Relaxed structures: Fm-3m Cu(111) on P63/mmc MoSe2(0001)

7 cells of Cu(111) on 4 of MoSe2(0001), with [3-1-2] along [11-20]; the film is strained by −0.9% and −0.9% in the plane and +0.6% along its normal. The learned potential PET-MAD placed the film on the substrate, for up to three pairs of terminations. DFT then relaxed up to 6 Å on each side of the interface, with the rest of the substrate held and the rest of the film rigid, and the same atoms of each slab alone.

The interface (Cu42Mo16Se32), relaxed in r2SCAN+rVV10:
90
Lattice="6.6199 0 0 -3.31 5.733 0 0 0 50.4" pbc="T T F"
Se 1.66 0.955 7.376
Se 4.97 0.955 7.376
Se 0.005 3.822 7.376
Se 3.315 3.822 7.376
Mo 0.003 1.91 9.03
Mo 3.313 1.91 9.03
Mo -1.652 4.777 9.03
Mo 1.658 4.777 9.03
Se 1.657 0.954 10.679
Se 4.967 0.954 10.679
Se 0.002 3.821 10.679
Se 3.312 3.821 10.679
Se 0 1.911 13.964
Se 3.31 1.911 13.964
Se -1.655 4.777 13.964
Se 1.655 4.777 13.964
Mo 1.655 0.956 15.623
Mo 4.965 0.956 15.623
Mo 0 3.822 15.623
Mo 3.31 3.822 15.623
Se 0 1.911 17.283
Se 3.31 1.911 17.283
Se -1.655 4.777 17.283
Se 1.655 4.777 17.283
Se 1.655 0.956 20.527
Se 4.965 0.956 20.527
Se 0 3.822 20.527
Se 3.31 3.822 20.527
Mo 0 1.911 22.186
Mo 3.31 1.911 22.186
Mo -1.655 4.777 22.186
Mo 1.655 4.777 22.186
Se 1.655 0.956 23.846
Se 4.965 0.956 23.846
Se 0 3.822 23.846
Se 3.31 3.822 23.846
Se 0.023 1.892 27.036
Se 3.326 1.897 27.04
Se -1.646 4.76 27.035
Se 1.673 4.773 27.037
Mo 1.678 0.936 28.694
Mo 4.982 0.953 28.695
Mo 0.016 3.808 28.679
Mo 3.319 3.804 28.695
Se 0.038 1.908 30.361
Se 3.324 1.895 30.384
Se -1.637 4.743 30.36
Se 1.653 4.775 30.353
Cu 0.581 2.412 32.807
Cu -1.299 4.099 32.807
Cu 1.106 4.878 32.798
Cu 2.519 0.8 32.862
Cu 4.855 1.625 32.877
Cu 2.965 3.227 32.868
Cu -3.176 5.706 32.89
Cu 5.324 0.243 34.892
Cu 1.081 1.066 34.889
Cu 3.44 1.879 34.923
Cu -0.818 2.712 34.878
Cu 1.54 3.513 34.871
Cu 3.911 4.33 34.894
Cu -0.334 5.152 34.87
Cu -0.356 1.331 36.94
Cu 0.118 3.787 36.942
Cu 2.479 4.604 36.941
Cu -1.773 5.424 36.94
Cu 3.897 0.506 36.951
Cu 2.006 2.152 36.951
Cu 4.376 2.968 36.954
Cu 2.477 0.797 39.014
Cu 4.841 1.616 39.014
Cu 0.586 2.435 39.014
Cu 2.95 3.254 39.014
Cu -1.306 4.073 39.014
Cu 1.059 4.892 39.014
Cu -3.197 5.711 39.014
Cu 5.319 0.244 41.057
Cu 1.063 1.063 41.057
Cu 3.427 1.882 41.057
Cu -0.828 2.701 41.057
Cu 1.536 3.52 41.057
Cu 3.9 4.339 41.057
Cu -0.355 5.158 41.057
Cu 3.9 0.517 43.098
Cu -0.355 1.337 43.098
Cu 2.009 2.156 43.098
Cu 4.373 2.975 43.098
Cu 0.118 3.794 43.098
Cu 2.482 4.613 43.098
Cu -1.774 5.432 43.098

The strained slab of Fm-3m Cu(111) alone (Cu42), relaxed in r2SCAN+rVV10:
42
Lattice="6.6199 0 0 -3.31 5.733 0 0 0 24" pbc="T T F"
Cu 2.505 0.787 6.855
Cu 4.869 1.606 6.855
Cu 0.614 2.425 6.855
Cu 2.978 3.244 6.855
Cu -1.278 4.063 6.855
Cu 1.086 4.882 6.855
Cu -3.169 5.701 6.855
Cu 5.34 0.238 8.903
Cu 1.084 1.057 8.903
Cu 3.448 1.876 8.903
Cu -0.808 2.695 8.903
Cu 1.557 3.514 8.903
Cu 3.921 4.333 8.903
Cu -0.335 5.152 8.903
Cu 3.913 0.508 10.958
Cu -0.343 1.327 10.958
Cu 2.021 2.146 10.958
Cu 4.386 2.965 10.958
Cu 0.13 3.784 10.958
Cu 2.494 4.603 10.958
Cu -1.761 5.422 10.958
Cu 2.492 0.791 13.02
Cu 4.856 1.61 13.02
Cu 0.6 2.429 13.02
Cu 2.965 3.248 13.02
Cu -1.291 4.067 13.02
Cu 1.073 4.886 13.02
Cu -3.182 5.705 13.02
Cu 5.333 0.238 15.064
Cu 1.078 1.057 15.064
Cu 3.442 1.876 15.064
Cu -0.814 2.695 15.064
Cu 1.551 3.514 15.064
Cu 3.915 4.333 15.064
Cu -0.341 5.152 15.064
Cu 3.915 0.511 17.105
Cu -0.341 1.33 17.105
Cu 2.024 2.15 17.105
Cu 4.388 2.968 17.105
Cu 0.132 3.788 17.105
Cu 2.497 4.606 17.105
Cu -1.759 5.426 17.105
